Relaxed structures from a DFT study of a Ge dangling bond (backed by two Ge and one O) near the interface of GeO2 on Ge(001)

They can include metastable forms and reference structures, such as a clean host or a free molecule. Learned potentials proposed many of the starting structures, and made any amorphous part.

A reaction's end (Ge124H6O63), relaxed in r2SCAN:
193
Lattice="11.3532 0 0 0 11.3532 0 0.4811 -0.3806 28.5721" pbc="T T T"
O 5.013 4.811 0.101
H 4.347 9.274 0.056
O 5.774 0.58 0.578
O 3.159 2.821 0.815
O 8.574 8.225 0.783
H 11.137 5.421 1.007
Ge 7.202 1.367 1.31
Ge 2.026 7.437 1.295
Ge 9.756 9.47 1.309
Ge 1.969 1.645 1.438
Ge 4.279 4.021 1.509
Ge 10.179 4.355 1.532
Ge 3.863 9.165 1.484
Ge 7.451 7.108 1.66
Ge 8.6 11.188 2.643
Ge 2.946 5.63 2.743
Ge 0.191 8.399 2.658
Ge 3.055 11.176 2.702
Ge 0.182 2.746 2.753
Ge 5.915 2.788 2.831
Ge 5.735 8.354 2.855
Ge 8.744 5.595 3.026
Ge 10.071 1.26 4.083
Ge 1.525 9.878 4.146
Ge 4.492 1.252 4.155
Ge 1.556 4.193 4.188
Ge 7.189 9.858 4.167
Ge 7.263 4.167 4.315
Ge 4.398 6.904 4.273
Ge 10.219 7.045 4.265
Ge 3.027 2.723 5.528
Ge 8.714 2.689 5.598
Ge 2.965 8.42 5.576
Ge 8.681 8.458 5.565
Ge 0.116 11.256 5.585
Ge 5.818 5.545 5.709
Ge 0.208 5.581 5.677
Ge 5.858 11.254 5.655
Ge 1.576 1.332 6.962
Ge 10.113 4.139 7.026
Ge 7.278 7.027 7.006
Ge 4.406 9.819 7.012
Ge 10.073 9.846 7.039
Ge 7.293 1.308 7.052
Ge 4.402 4.099 7.061
Ge 1.612 7 7.067
Ge 2.985 -0.092 8.39
Ge 0.193 2.733 8.434
Ge 8.68 5.584 8.404
Ge 0.152 8.409 8.439
Ge 5.848 8.419 8.435
Ge 8.688 -0.097 8.487
Ge 5.859 2.714 8.455
Ge 3.018 5.562 8.476
Ge 4.405 1.299 9.837
Ge 7.277 4.176 9.83
Ge 1.595 9.832 9.82
Ge 10.137 1.324 9.873
Ge 1.592 4.139 9.891
Ge 4.46 6.985 9.87
Ge 10.082 6.983 9.857
Ge 7.249 9.834 9.886
Ge 8.72 2.795 11.238
Ge 3.027 8.434 11.242
Ge 0.208 -0.124 11.261
Ge 5.792 -0.106 11.274
Ge 3.041 2.718 11.299
Ge 5.864 5.551 11.282
Ge 11.501 5.565 11.271
Ge 8.672 8.405 11.292
Ge 7.219 1.403 12.57
Ge 1.599 7.008 12.619
Ge 1.636 1.257 12.701
Ge 4.454 4.151 12.734
Ge 10.113 4.162 12.74
Ge 7.253 6.968 12.71
Ge 4.393 9.836 12.744
Ge 10.135 9.83 12.676
Ge 8.641 -0.009 13.9
Ge 0.249 2.698 14.068
Ge 2.957 5.573 14.057
Ge 5.809 8.387 14.117
Ge 11.566 8.369 14.095
Ge 3.023 -0.107 14.249
Ge 5.895 2.732 14.158
Ge 8.711 5.63 14.155
Ge 7.343 9.853 15.315
Ge 10.095 1.281 15.375
Ge 1.577 4.17 15.5
Ge 4.315 6.979 15.549
Ge 4.537 1.273 15.646
Ge 7.329 4.178 15.58
Ge 10.269 6.896 15.579
Ge 1.538 9.785 15.663
Ge 9.201 8.884 16.534
Ge 10.879 10.757 16.699
Ge 9.066 2.957 16.824
Ge 3.315 3.054 16.86
Ge 5.659 5.441 16.871
Ge 6.036 11.12 16.892
Ge 3.005 8.42 17.142
Ge 11.512 5.366 17.158
O 10.22 4.137 17.423
O 4.473 4.267 17.503
H 6.899 0.589 17.851
O 6.347 6.449 18.177
O 8.431 8.779 18.157
O 10.835 0.151 18.331
O 8.509 2.188 18.335
O 2.54 2.44 18.343
H 1.538 6.534 18.271
Ge 4.694 9.713 18.385
O 2.014 7.357 18.661
O 3.902 11.047 19.235
O 6.701 3.885 19.536
O 10.634 7.419 19.484
Ge 9.155 8.382 19.684
O 5.441 8.721 19.658
O 1.086 9.689 19.68
Ge 8.225 3.032 19.826
Ge 6.311 7.204 19.755
Ge 11.064 10.783 19.888
Ge 2.58 2.936 20.011
Ge 0.87 7.993 19.956
O 9.558 4.065 20.256
O 3.793 4.166 20.277
O 1.063 3.712 20.374
O 7.899 7.486 20.474
O 9.704 9.841 20.499
Ge 5.462 4.383 20.693
Ge 3.943 0.208 20.894
O 5.598 6.109 20.933
O 11.515 0.695 20.959
O 2.848 1.552 21.041
O 8.011 1.891 21.133
O 5.579 0.665 21.306
Ge 10.948 3.885 21.297
O 1.268 7.616 21.599
O 3.478 10.207 21.887
Ge 6.544 1.888 22.088
O 10.962 5.41 22.102
O 5.838 3.494 22.155
Ge 11.238 1.071 22.643
O 10.692 2.724 22.569
O 5.677 8.396 22.588
Ge 0.437 6.703 22.872
O 10.051 -0.032 23.233
Ge 4.408 9.487 23.173
O 3.388 2.822 23.59
O 10.442 7.544 23.648
O 1.285 0.953 23.683
O 6.964 1.511 23.722
O 7.705 6.42 23.733
Ge 6.118 7.181 23.801
H 3.92 3.52 23.99
O 4.681 6.14 24.001
O 1.715 6.23 23.966
O 3.218 8.618 24.112
O 5.013 10.821 24.129
Ge 6.551 0.088 24.638
Ge 2.095 2.215 24.587
Ge 9.233 6.716 24.645
Ge 3.203 6.94 24.597
O 7.918 10.347 24.614
Ge 9.518 -0.289 24.887
O 0.974 3.518 24.876
O 10.054 5.238 25.109
O 6.037 8.252 25.197
O 10.47 9.772 25.554
H 9.501 0.97 25.729
O 2.808 1.506 26.016
Ge 11.248 4.298 25.989
O 8.737 7.623 26.069
O 6.408 0.671 26.282
O 3.111 6.736 26.331
O 1.693 10.182 26.466
Ge 7.092 8.018 26.559
O 10.386 3 26.801
O 0.452 7.719 26.898
Ge 11.521 9.438 26.882
Ge 2.652 0.141 27.078
O 0.884 5.096 27.201
O 6.381 6.609 27.297
Ge 1.735 6.632 27.445
O 6.92 9.467 27.522
O 4.193 10.754 27.457
O 8.127 4.363 27.643
Ge 5.931 10.939 27.556
Ge 9.352 3.225 28.214
Ge 6.949 5.406 28.444
O 10.807 9.913 28.411
O 1.776 0.643 28.505
O 8.589 1.655 28.507

A reaction's end (Ge124H6O63), relaxed in r2SCAN:
193
Lattice="11.3532 0 0 0 11.3532 0 0.4811 -0.3806 28.5721" pbc="T T T"
O 5.005 4.824 0.098
H 4.359 9.269 0.062
O 5.781 0.567 0.587
O 3.156 2.826 0.811
O 8.566 8.223 0.78
H 11.131 5.429 1.011
Ge 7.205 1.368 1.315
Ge 2.027 7.44 1.291
Ge 9.751 9.47 1.299
Ge 1.967 1.649 1.438
Ge 4.275 4.027 1.506
Ge 10.177 4.358 1.536
Ge 3.864 9.169 1.487
Ge 7.444 7.11 1.664
Ge 8.601 11.188 2.644
Ge 2.94 5.632 2.744
Ge 0.186 8.402 2.651
Ge 3.051 11.18 2.704
Ge 0.179 2.75 2.757
Ge 5.91 2.791 2.828
Ge 5.73 8.355 2.864
Ge 8.737 5.596 3.029
Ge 10.066 1.261 4.087
Ge 1.518 9.881 4.145
Ge 4.486 1.258 4.157
Ge 1.549 4.2 4.195
Ge 7.186 9.862 4.171
Ge 7.254 4.168 4.317
Ge 4.39 6.906 4.278
Ge 10.213 7.05 4.264
Ge 3.02 2.727 5.533
Ge 8.704 2.689 5.601
Ge 2.955 8.423 5.579
Ge 8.676 8.461 5.57
Ge 0.11 11.256 5.589
Ge 5.809 5.545 5.714
Ge 0.197 5.59 5.684
Ge 5.851 11.259 5.659
Ge 1.567 1.335 6.966
Ge 10.098 4.142 7.028
Ge 7.269 7.028 7.009
Ge 4.397 9.824 7.014
Ge 10.065 9.848 7.046
Ge 7.282 1.312 7.062
Ge 4.392 4.103 7.07
Ge 1.6 7.011 7.078
Ge 2.974 -0.089 8.395
Ge 0.179 2.738 8.434
Ge 8.665 5.584 8.411
Ge 5.837 8.42 8.436
Ge 8.677 -0.096 8.494
Ge 5.845 2.716 8.47
Ge 3.003 5.566 8.481
Ge 0.142 8.42 8.458
Ge 7.259 4.183 9.847
Ge 1.585 9.851 9.843
Ge 4.386 1.3 9.851
Ge 10.125 1.33 9.876
Ge 1.572 4.142 9.894
Ge 4.443 6.992 9.872
Ge 10.072 6.979 9.862
Ge 7.237 9.83 9.89
Ge 8.71 2.797 11.245
Ge 0.196 -0.096 11.285
Ge 5.774 -0.115 11.278
Ge 3.008 2.72 11.309
Ge 5.832 5.557 11.294
Ge 11.489 5.565 11.285
Ge 3.015 8.438 11.254
Ge 8.659 8.395 11.294
Ge 7.204 1.397 12.56
Ge 1.588 7.011 12.634
Ge 4.404 4.16 12.741
Ge 7.227 6.972 12.717
Ge 10.131 9.821 12.665
Ge 1.608 1.293 12.756
Ge 10.101 4.163 12.756
Ge 4.375 9.837 12.761
Ge 8.629 -0.033 13.873
Ge 5.851 2.724 14.122
Ge 2.93 5.59 14.105
Ge 8.678 5.617 14.148
Ge 5.785 8.38 14.136
Ge 11.564 8.381 14.106
Ge 11.579 2.744 14.155
Ge 2.989 -0.116 14.269
Ge 7.322 9.863 15.306
Ge 10.066 1.238 15.364
Ge 7.273 4.151 15.54
Ge 10.248 6.885 15.545
Ge 4.514 1.28 15.627
Ge 1.559 4.234 15.627
Ge 4.292 6.999 15.59
Ge 1.56 9.755 15.714
Ge 9.2 8.885 16.48
Ge 10.878 10.732 16.693
Ge 8.937 2.852 16.781
Ge 6.035 -0.202 16.874
Ge 3.329 3.057 16.887
Ge 5.65 5.429 16.853
Ge 2.999 8.382 17.25
O 10.098 4.047 17.292
Ge 11.341 5.338 17.254
O 4.509 4.242 17.539
H 6.914 0.631 17.804
O 6.419 6.412 18.141
O 8.497 8.761 18.148
O 8.458 2.13 18.345
O 10.733 0.074 18.352
O 2.603 2.382 18.366
Ge 4.742 9.716 18.355
O 2.197 7.403 18.63
H 10.899 6.608 18.772
O 3.966 11.04 19.246
O 10.792 7.428 19.433
O 6.721 3.885 19.551
O 5.573 8.736 19.608
Ge 6.352 7.175 19.707
Ge 9.177 8.355 19.671
O 1.149 9.74 19.664
Ge 8.235 3.013 19.82
Ge 1.164 8.024 19.885
Ge 11.084 10.755 19.902
Ge 2.611 2.904 20.024
O 9.599 4.039 20.192
O 1.08 3.67 20.338
O 3.808 4.141 20.319
O 7.976 7.376 20.426
O 9.817 9.701 20.565
Ge 5.481 4.383 20.702
Ge 3.981 0.198 20.899
O 5.607 6.118 20.897
O 11.465 0.698 20.961
O 2.849 1.513 21.054
O 8.044 1.916 21.168
O 5.604 0.691 21.327
Ge 10.975 3.884 21.259
O 1.325 7.647 21.564
O 3.521 10.184 21.876
O 11 5.456 21.977
Ge 6.569 1.911 22.114
O 5.871 3.521 22.178
Ge 11.223 1.095 22.648
O 10.724 2.764 22.566
O 5.71 8.39 22.583
Ge 0.474 6.712 22.815
O 10.012 0.024 23.245
Ge 4.44 9.475 23.176
O 3.392 2.805 23.583
O 10.476 7.535 23.607
O 1.272 0.951 23.682
O 6.975 1.524 23.749
O 7.738 6.423 23.712
Ge 6.146 7.172 23.795
O 1.745 6.215 23.906
H 3.928 3.5 23.983
O 4.709 6.13 23.986
O 3.245 8.604 24.107
O 5.03 10.816 24.13
Ge 2.101 2.203 24.586
Ge 9.267 6.721 24.622
Ge 3.221 6.921 24.576
O 7.925 10.351 24.635
Ge 6.559 0.094 24.652
Ge 9.524 -0.28 24.906
O 0.993 3.513 24.886
O 10.083 5.238 25.079
O 6.061 8.243 25.189
O 10.505 9.776 25.518
H 9.512 0.958 25.778
O 2.817 1.485 26.007
Ge 11.255 4.295 25.987
O 8.767 7.63 26.044
O 6.407 0.672 26.296
O 3.11 6.703 26.305
Ge 7.121 8.017 26.55
O 1.71 10.163 26.479
O 10.379 3.003 26.794
O 0.459 7.708 26.871
Ge 11.527 9.427 26.868
Ge 2.659 0.131 27.083
O 0.881 5.092 27.206
O 6.409 6.607 27.281
Ge 1.742 6.625 27.434
O 6.937 9.463 27.515
O 4.2 10.746 27.465
O 8.126 4.36 27.648
Ge 5.938 10.93 27.564
Ge 9.353 3.225 28.217
Ge 6.95 5.407 28.446
O 10.792 9.899 28.388
O 1.778 0.644 28.502
O 8.59 1.655 28.509

A reaction's end (Ge124H6O63), relaxed in r2SCAN:
193
Lattice="11.3532 0 0 0 11.3532 0 0.4811 -0.3806 28.5721" pbc="T T T"
O 5.009 4.824 0.107
H 4.357 9.274 0.058
O 5.79 0.564 0.582
O 3.163 2.821 0.819
O 8.578 8.223 0.785
H 11.147 5.42 1.016
Ge 7.213 1.363 1.309
Ge 2.033 7.431 1.28
Ge 9.762 9.468 1.307
Ge 1.971 1.644 1.439
Ge 4.282 4.022 1.511
Ge 10.184 4.351 1.528
Ge 3.866 9.162 1.484
Ge 7.453 7.106 1.657
Ge 8.604 11.183 2.646
Ge 2.945 5.629 2.743
Ge 0.196 8.391 2.651
Ge 3.055 11.172 2.702
Ge 0.182 2.743 2.755
Ge 5.918 2.783 2.828
Ge 5.736 8.349 2.857
Ge 8.744 5.589 3.023
Ge 10.072 1.256 4.087
Ge 1.525 9.873 4.145
Ge 4.492 1.25 4.155
Ge 1.554 4.192 4.192
Ge 7.189 9.854 4.169
Ge 7.262 4.162 4.315
Ge 4.397 6.901 4.275
Ge 10.22 7.04 4.263
Ge 3.024 2.719 5.531
Ge 8.71 2.683 5.6
Ge 2.962 8.416 5.578
Ge 8.68 8.452 5.567
Ge 0.115 11.249 5.588
Ge 5.815 5.539 5.711
Ge 0.204 5.578 5.684
Ge 5.856 11.249 5.658
Ge 1.572 1.327 6.966
Ge 10.105 4.132 7.029
Ge 7.274 7.021 7.009
Ge 4.403 9.815 7.016
Ge 10.07 9.84 7.044
Ge 7.288 1.303 7.058
Ge 4.398 4.095 7.066
Ge 1.609 6.999 7.074
Ge 2.98 -0.097 8.395
Ge 0.184 2.727 8.438
Ge 8.672 5.576 8.409
Ge 0.147 8.405 8.448
Ge 5.843 8.413 8.441
Ge 8.681 -0.106 8.494
Ge 5.85 2.706 8.464
Ge 3.013 5.558 8.483
Ge 4.394 1.292 9.847
Ge 7.266 4.172 9.839
Ge 1.591 9.831 9.831
Ge 10.129 1.316 9.882
Ge 1.579 4.135 9.893
Ge 4.453 6.983 9.881
Ge 10.075 6.974 9.86
Ge 7.241 9.826 9.895
Ge 8.706 2.786 11.245
Ge 0.2 -0.13 11.274
Ge 5.776 -0.12 11.284
Ge 3.019 2.714 11.303
Ge 5.853 5.547 11.295
Ge 11.495 5.562 11.281
Ge 3.021 8.434 11.259
Ge 8.664 8.389 11.297
Ge 7.203 1.393 12.573
Ge 1.589 7.005 12.636
Ge 1.628 1.252 12.719
Ge 4.425 4.15 12.735
Ge 10.104 4.157 12.743
Ge 7.238 6.967 12.726
Ge 10.132 9.807 12.679
Ge 4.384 9.83 12.77
Ge 8.628 -0.038 13.881
Ge 5.854 2.721 14.145
Ge 11.571 2.681 14.082
Ge 2.968 5.6 14.083
Ge 5.785 8.364 14.148
Ge 11.586 8.383 14.125
Ge 8.682 5.6 14.161
Ge 2.994 -0.12 14.276
Ge 7.321 9.858 15.309
Ge 10.065 1.241 15.368
Ge 1.631 4.114 15.489
Ge 7.263 4.165 15.567
Ge 4.274 7.016 15.619
Ge 10.185 6.96 15.565
Ge 4.525 1.262 15.654
Ge 1.559 9.771 15.729
Ge 9.17 8.941 16.572
Ge 10.891 10.763 16.724
Ge 8.951 2.877 16.78
Ge 3.338 3.033 16.918
Ge 11.36 5.26 16.891
Ge 5.641 5.456 16.884
Ge 6.035 11.124 16.897
O 10.109 4.084 17.318
Ge 2.956 8.396 17.284
O 4.493 4.25 17.529
H 6.919 0.616 17.81
H 0.593 5.628 18.233
O 6.385 6.438 18.175
O 8.408 8.823 18.183
O 10.802 0.157 18.349
O 8.469 2.149 18.329
O 2.518 2.468 18.386
Ge 4.712 9.718 18.385
O 2.105 7.428 18.586
O 3.965 11.084 19.238
O 10.687 7.493 19.34
O 6.747 3.9 19.553
O 5.516 8.743 19.644
Ge 6.363 7.216 19.747
Ge 9.204 8.393 19.676
O 1.114 9.74 19.68
Ge 8.254 3.016 19.822
Ge 0.968 8.002 19.804
Ge 11.078 10.789 19.907
Ge 2.612 2.956 20.06
O 9.64 4.005 20.176
O 3.853 4.158 20.293
O 1.13 3.765 20.469
O 7.966 7.455 20.454
O 9.722 9.842 20.521
Ge 5.515 4.402 20.714
Ge 3.977 0.223 20.902
O 5.643 6.131 20.933
O 11.498 0.733 20.959
O 2.864 1.551 21.062
O 8.049 1.906 21.155
O 5.606 0.696 21.328
Ge 10.964 3.894 21.309
O 1.258 7.587 21.478
O 3.509 10.217 21.88
Ge 6.58 1.91 22.109
O 10.892 5.43 22.092
O 5.891 3.523 22.181
Ge 11.235 1.091 22.649
O 10.695 2.747 22.591
O 5.698 8.41 22.578
Ge 0.434 6.732 22.781
O 10.049 -0.013 23.239
Ge 4.429 9.494 23.17
O 3.405 2.825 23.596
O 10.459 7.567 23.613
O 1.284 0.967 23.688
O 6.992 1.52 23.742
O 7.717 6.425 23.707
Ge 6.127 7.178 23.778
O 1.714 6.25 23.879
H 3.925 3.535 23.992
O 4.683 6.142 23.963
O 3.231 8.626 24.099
O 5.027 10.825 24.137
Ge 3.194 6.937 24.545
Ge 6.563 0.094 24.645
Ge 2.104 2.224 24.587
Ge 9.253 6.731 24.607
O 7.926 10.348 24.626
Ge 9.526 -0.282 24.893
O 1 3.542 24.88
O 10.056 5.251 25.099
O 6.038 8.238 25.183
O 10.487 9.781 25.549
H 9.507 0.971 25.743
O 2.811 1.509 26.016
Ge 11.247 4.309 25.975
O 8.749 7.633 26.036
O 6.415 0.673 26.291
O 3.092 6.709 26.278
Ge 7.104 8.014 26.536
O 1.708 10.177 26.476
O 10.385 3.006 26.785
O 0.453 7.722 26.901
Ge 11.529 9.442 26.882
Ge 2.659 0.144 27.078
O 0.868 5.101 27.206
O 6.4 6.605 27.284
Ge 1.74 6.628 27.42
O 6.92 9.456 27.511
O 4.199 10.761 27.471
O 8.124 4.349 27.648
Ge 5.939 10.932 27.557
Ge 9.361 3.222 28.206
Ge 6.954 5.406 28.439
O 10.809 9.914 28.411
O 1.778 0.648 28.504
O 8.606 1.648 28.51

A reaction's end (Ge124H6O63), relaxed in r2SCAN:
193
Lattice="11.3532 0 0 0 11.3532 0 0.4811 -0.3806 28.5721" pbc="T T T"
O 5.018 4.817 0.098
H 4.371 9.27 0.064
O 5.79 0.556 0.589
O 3.17 2.819 0.811
O 8.579 8.221 0.776
H 11.149 5.416 1.009
Ge 7.214 1.365 1.314
Ge 2.036 7.439 1.287
Ge 9.762 9.468 1.3
Ge 1.98 1.646 1.443
Ge 4.287 4.022 1.507
Ge 10.189 4.35 1.534
Ge 3.875 9.166 1.489
Ge 7.457 7.109 1.664
Ge 8.611 11.186 2.644
Ge 2.95 5.628 2.742
Ge 0.196 8.397 2.653
Ge 3.062 11.175 2.709
Ge 0.19 2.743 2.76
Ge 5.92 2.786 2.831
Ge 5.742 8.351 2.865
Ge 8.75 5.59 3.027
Ge 10.078 1.254 4.09
Ge 1.53 9.873 4.149
Ge 4.499 1.251 4.162
Ge 1.563 4.193 4.196
Ge 7.198 9.857 4.174
Ge 7.268 4.162 4.318
Ge 4.402 6.899 4.278
Ge 10.226 7.041 4.268
Ge 3.032 2.72 5.537
Ge 8.717 2.682 5.604
Ge 2.968 8.415 5.583
Ge 8.687 8.454 5.573
Ge 0.121 11.248 5.593
Ge 5.821 5.538 5.715
Ge 0.214 5.579 5.688
Ge 5.865 11.251 5.664
Ge 1.579 1.328 6.969
Ge 10.114 4.131 7.032
Ge 7.281 7.02 7.013
Ge 4.41 9.815 7.019
Ge 7.297 1.303 7.067
Ge 4.406 4.095 7.074
Ge 1.619 6.999 7.083
Ge 10.078 9.84 7.051
Ge 2.985 -0.098 8.397
Ge 0.192 2.726 8.443
Ge 8.681 5.575 8.412
Ge 5.849 8.411 8.445
Ge 8.691 -0.105 8.503
Ge 5.859 2.707 8.473
Ge 3.024 5.558 8.494
Ge 0.154 8.406 8.457
Ge 4.398 1.292 9.85
Ge 7.28 4.172 9.846
Ge 1.598 9.834 9.839
Ge 10.141 1.316 9.892
Ge 1.583 4.137 9.9
Ge 4.468 6.981 9.893
Ge 10.082 6.971 9.868
Ge 7.249 9.82 9.9
Ge 0.208 -0.13 11.291
Ge 5.783 -0.122 11.281
Ge 3.022 2.713 11.306
Ge 8.726 2.793 11.253
Ge 5.876 5.547 11.311
Ge 11.5 5.561 11.293
Ge 3.023 8.428 11.26
Ge 8.67 8.383 11.306
Ge 7.218 1.389 12.56
Ge 1.592 7.009 12.647
Ge 1.626 1.268 12.736
Ge 4.428 4.153 12.731
Ge 10.14 9.792 12.69
Ge 10.114 4.159 12.769
Ge 7.273 6.953 12.76
Ge 4.392 9.822 12.764
Ge 8.632 -0.046 13.875
Ge 0.243 2.715 14.12
Ge 5.868 2.721 14.121
Ge 2.952 5.579 14.083
Ge 5.794 8.361 14.147
Ge 8.745 5.619 14.226
Ge 11.565 8.349 14.155
Ge 3.002 -0.124 14.261
Ge 7.339 9.84 15.311
Ge 10.067 1.24 15.351
Ge 4.543 1.256 15.618
Ge 1.546 4.233 15.561
Ge 7.268 4.159 15.554
Ge 4.269 7.008 15.6
Ge 10.304 6.878 15.706
Ge 1.55 9.777 15.706
Ge 9.192 8.89 16.555
Ge 10.875 10.755 16.703
Ge 8.928 2.846 16.774
Ge 3.339 3.071 16.785
Ge 5.638 5.447 16.866
Ge 6.031 11.112 16.882
O 10.076 4.043 17.31
Ge 2.926 8.383 17.251
Ge 11.42 5.248 17.377
O 4.492 4.234 17.522
H 6.89 0.588 17.833
O 6.393 6.402 18.182
O 8.405 8.827 18.175
O 10.8 0.179 18.33
O 8.431 2.108 18.341
O 2.534 2.448 18.287
Ge 4.674 9.715 18.346
O 2.059 7.424 18.566
O 3.93 11.075 19.235
H 0.816 4.247 19.369
O 10.659 7.489 19.415
O 6.657 3.855 19.544
O 5.48 8.748 19.62
Ge 6.34 7.232 19.719
Ge 9.173 8.412 19.678
O 1.089 9.756 19.69
Ge 8.168 2.983 19.802
Ge 0.952 8.016 19.797
Ge 2.699 2.888 19.934
Ge 11.047 10.802 19.881
O 1.005 3.702 20.199
O 9.538 4.023 20.188
O 3.772 4.186 20.324
O 7.928 7.479 20.459
O 9.688 9.873 20.514
Ge 5.467 4.428 20.71
Ge 3.947 0.203 20.892
O 11.459 0.752 20.945
O 5.6 6.149 20.91
O 2.808 1.548 21.017
O 8.011 1.95 21.202
O 5.551 0.754 21.307
Ge 10.842 3.91 21.308
O 1.293 7.625 21.477
O 3.48 10.231 21.907
O 10.998 5.465 21.971
Ge 6.521 1.943 22.131
O 5.83 3.557 22.185
Ge 11.258 1.071 22.644
O 10.817 2.775 22.588
O 5.686 8.421 22.578
Ge 0.469 6.769 22.77
Ge 4.418 9.496 23.183
O 10.016 0.053 23.253
O 3.386 2.811 23.57
O 10.453 7.551 23.573
O 1.3 0.947 23.683
O 7.723 6.429 23.691
O 6.929 1.556 23.761
Ge 6.133 7.188 23.773
O 1.727 6.243 23.866
H 3.925 3.514 23.955
O 4.692 6.147 23.957
O 3.226 8.621 24.112
O 5.018 10.835 24.134
Ge 2.11 2.211 24.595
Ge 9.258 6.727 24.596
Ge 3.203 6.93 24.554
O 7.918 10.377 24.612
Ge 6.546 0.109 24.659
Ge 9.515 -0.265 24.912
O 1.002 3.522 24.892
O 10.081 5.24 25.038
O 6.056 8.245 25.179
O 10.491 9.787 25.521
H 9.498 0.972 25.784
O 2.837 1.499 26.011
Ge 11.244 4.306 25.975
O 8.762 7.629 26.023
O 6.409 0.676 26.305
O 3.098 6.682 26.279
Ge 7.117 8.011 26.538
O 1.699 10.198 26.453
O 10.371 3.01 26.777
O 0.473 7.726 26.845
Ge 11.53 9.442 26.862
Ge 2.668 0.139 27.083
O 0.853 5.112 27.2
O 6.411 6.603 27.276
Ge 1.74 6.633 27.424
O 6.945 9.462 27.499
O 4.204 10.738 27.453
O 8.138 4.367 27.645
Ge 5.942 10.924 27.568
Ge 9.359 3.226 28.214
Ge 6.958 5.408 28.446
O 10.804 9.901 28.389
O 1.788 0.645 28.504
O 8.591 1.656 28.502
